Relaxed point defects in BaHf6N9 (R-3)

Each is one defect in a periodic cell, named by the atoms that it adds and removes. Nearby atoms may have rearranged, and its site needn't be the most stable one. Unless it was free, the lattice is the bulk crystal's, which may come from another functional.

One interstitial He atom (Ba3HeHf18N27, net moment 0.8 μB), relaxed in r2SCAN with the lattice free:
49
Lattice="-0.0001 9.7306 -0.0012 -8.4272 4.8653 -0.0011 0.0005 -3.2447 9.2144" pbc="T T T"
Ba -8.424 4.869 0.048
Ba -2.809 4.862 0.047
Ba -5.609 9.727 0.046
He -8.421 11.353 0.044
N -0.912 1.587 2.304
N -3.724 3.274 2.303
N -6.587 4.861 2.303
N -0.968 4.862 2.307
N -3.721 6.453 2.303
N -6.533 8.14 2.302
N -0.915 8.139 2.307
N -3.778 9.727 2.302
N -6.531 11.319 2.306
Hf -1.89 0.001 3.225
Hf -4.663 1.637 3.224
Hf -7.478 3.221 3.227
Hf -1.861 3.221 3.223
Hf -4.699 4.867 3.224
Hf -7.472 6.502 3.222
Hf -1.855 6.502 3.227
Hf -4.67 8.086 3.223
Hf -7.508 9.732 3.225
N -2.805 1.619 4.638
N -5.613 6.485 4.637
N -8.423 11.351 4.638
N -5.613 3.242 4.654
N -8.423 4.863 4.669
N -2.806 4.864 4.669
N -8.423 8.106 4.652
N -2.805 8.107 4.654
N -5.613 9.729 4.669
Hf -0.911 1.616 6.082
Hf -3.749 3.262 6.084
Hf -6.564 4.847 6.083
Hf -0.946 4.847 6.083
Hf -3.719 6.482 6.084
Hf -6.557 8.127 6.081
Hf -0.94 8.128 6.086
Hf -3.755 9.712 6.083
Hf -6.528 11.347 6.084
N -1.889 0.03 7.005
N -4.64 1.621 7.004
N -7.504 3.209 7.005
N -1.886 3.209 7
N -4.698 4.895 7.004
N -7.449 6.487 6.999
N -1.831 6.487 7.004
N -4.695 8.074 7.003
N -7.507 9.76 7
